Relaxed point defects in YCo5 (P6/mmm)

Each is one defect in a periodic cell, named by the atoms that it adds and removes. Nearby atoms may have rearranged, and its site needn't be the most stable one. Unless it was free, the lattice is the bulk crystal's, which may come from another functional.

One interstitial H atom (Co30HY6, net moment 47.8 μB), relaxed in r2SCAN with the lattice free:
37
Lattice="0 0 7.7986 0.0152 8.5941 0 -7.4503 4.2839 0" pbc="T T T"
Co -4.955 4.278 1.921
Co -6.184 6.44 1.917
Co -3.698 6.41 1.933
Co -1.223 6.433 1.921
Co -7.415 8.572 1.917
Co -2.481 8.579 1.917
Co -6.198 10.741 1.933
Co -3.711 10.71 1.917
Co -1.23 2.136 1.961
Y -0.029 0.057 3.881
H -1.23 2.136 3.881
Y -2.431 4.216 3.881
Co -4.883 5.708 3.881
Co -2.497 7.086 3.881
Co -7.231 7.257 3.881
Y -4.948 8.575 3.881
Co -2.665 9.893 3.881
Co -7.399 10.065 3.881
Co -5.013 11.443 3.881
Co -1.23 2.136 5.801
Co -4.955 4.278 5.841
Co -6.184 6.44 5.845
Co -3.698 6.41 5.829
Co -1.223 6.433 5.841
Co -7.415 8.572 5.845
Co -2.481 8.579 5.845
Co -6.198 10.741 5.829
Co -3.711 10.71 5.845
Co -2.374 1.476 7.78
Co -0.086 2.797 7.78
Co -4.941 2.87 7.78
Y -2.469 4.282 7.78
Co -4.97 5.686 7.78
Co -0.011 5.717 7.78
Co -2.435 7.15 7.78
Y -4.948 8.575 7.78
Y -7.427 12.869 7.78
